Relaxed structures: P21/m HfTe3(001) on Pnma CaH2(011)

2 cells of HfTe3(001) on 1 of CaH2(011), with [100] along [100]; the film is strained by −0.3% and −2.9% in the plane and +1.4% along its normal. The learned potential PET-MAD placed the film on the substrate, for up to three pairs of terminations. DFT then relaxed up to 6 Å on each side of the interface, with the rest of the substrate held and the rest of the film rigid, and the same atoms of each slab alone.

The interface (24 Ca, 48 H, 8 Hf and 24 Te atoms), relaxed in r2SCAN+rVV10:
104
Lattice="5.8846 0 0 0 7.6349 0 0 0 50.4" pbc="T T F"
H 5.413 2.23 6.623
H 3.401 6.04 6.627
H 2.017 0.599 7.104
H 0.926 4.416 7.102
Ca 4.273 0.44 7.355
Ca 4.554 4.259 7.355
Ca 1.358 2.46 8.119
Ca 1.585 6.278 8.119
H 3.586 2.398 8.248
H 5.243 6.22 8.246
H 0.002 0.917 9.168
H 2.94 4.734 9.16
H 3.139 0.016 9.521
H 5.687 3.834 9.515
H 2.047 2.345 10.289
H 0.897 6.162 10.288
Ca 4.296 2.132 10.42
Ca 4.53 5.95 10.421
Ca 1.392 0.461 11.273
Ca 1.551 4.279 11.274
H 5.027 0.241 11.443
H 3.801 4.057 11.442
H 0.158 2.591 12.186
H 2.784 6.408 12.186
H 3.101 1.701 12.652
H 5.726 5.518 12.652
H 0.845 0.217 13.43
H 2.097 4.034 13.43
Ca 4.352 3.793 13.556
Ca 4.475 7.61 13.556
Ca 1.41 2.143 14.421
Ca 1.533 5.96 14.421
H 5.04 1.901 14.547
H 3.787 5.719 14.547
H 2.784 0.417 15.325
H 0.158 4.235 15.325
H 3.101 3.345 15.791
H 5.726 7.162 15.791
H 0.845 1.861 16.568
H 2.097 5.678 16.568
Ca 4.475 1.619 16.695
Ca 4.352 5.437 16.695
Ca 1.41 3.787 17.559
Ca 1.533 7.604 17.559
H 5.04 3.545 17.685
H 3.787 7.363 17.685
H 2.784 2.061 18.463
H 0.158 5.879 18.463
H 5.726 1.171 18.929
H 3.101 4.989 18.929
H 0.862 3.509 19.682
H 2.079 7.326 19.682
Ca 4.496 3.288 19.823
Ca 4.328 7.105 19.823
Ca 1.575 1.612 20.683
Ca 1.364 5.43 20.683
H 3.825 1.406 20.812
H 4.998 5.223 20.812
H 2.75 3.723 21.605
H 0.187 7.54 21.605
H 5.819 2.849 21.945
H 3.003 6.667 21.945
H 2.266 1.337 22.875
H 0.67 5.155 22.875
Ca 4.482 1.243 22.954
Ca 4.338 5.061 22.954
Ca 1.605 3.303 23.731
Ca 1.331 7.12 23.731
H 3.85 3.111 24.016
H 4.971 6.929 24.016
H 0.381 1.524 24.335
H 2.554 5.341 24.335
Te 2.807 0.295 26.748
Te 0.119 4.11 26.747
Te 0.007 0.274 27.014
Te 2.919 4.093 27.014
Hf 1.462 2.181 28.62
Hf 1.465 5.998 28.621
Te 4.404 2.186 29.757
Te 4.404 6.003 29.757
Te 1.477 0.278 30.809
Te 1.45 4.095 30.809
Hf 4.403 0.277 31.964
Hf 4.403 4.094 31.964
Te 5.84 2.15 33.64
Te 5.84 5.968 33.64
Te 2.985 2.226 33.674
Te 2.985 6.043 33.674
Te 1.463 0.252 37.078
Te 4.503 0.302 37.122
Te 1.463 4.07 37.078
Te 4.503 4.119 37.122
Hf 0.053 2.182 38.796
Hf 0.053 6 38.796
Te 2.993 2.189 39.964
Te 2.993 6.006 39.964
Te 0.053 0.274 41.005
Te 0.053 4.092 41.005
Hf 2.993 0.278 42.178
Hf 2.993 4.095 42.178
Te 1.567 2.193 43.873
Te 4.428 2.183 43.865
Te 1.567 6.01 43.873
Te 4.428 6.001 43.865

The strained slab of P21/m HfTe3(001) alone (8 Hf and 24 Te atoms), relaxed in r2SCAN+rVV10:
32
Lattice="5.8846 0 0 0 7.6349 0 0 0 30.24" pbc="T T F"
Te 0.064 0.275 6.613
Te 2.843 0.281 6.612
Te 0.064 4.093 6.612
Te 2.844 4.098 6.613
Hf 1.454 2.187 8.362
Hf 1.454 6.004 8.362
Te 4.395 2.187 9.494
Te 4.395 6.004 9.494
Te 1.455 0.278 10.548
Te 1.455 4.096 10.548
Hf 4.396 0.277 11.701
Hf 4.396 4.095 11.701
Te 2.978 2.226 13.412
Te 5.833 2.151 13.378
Te 2.978 6.044 13.412
Te 5.833 5.968 13.378
Te 1.455 0.253 16.816
Te 1.455 4.07 16.816
Te 4.495 0.302 16.86
Te 4.495 4.12 16.86
Hf 0.046 2.183 18.534
Hf 0.046 6 18.534
Te 2.985 2.189 19.702
Te 2.985 6.007 19.702
Te 0.046 0.275 20.743
Te 0.046 4.092 20.743
Hf 2.985 0.278 21.916
Hf 2.985 4.096 21.916
Te 1.559 2.193 23.611
Te 4.42 2.183 23.603
Te 1.559 6.011 23.611
Te 4.42 6.001 23.603
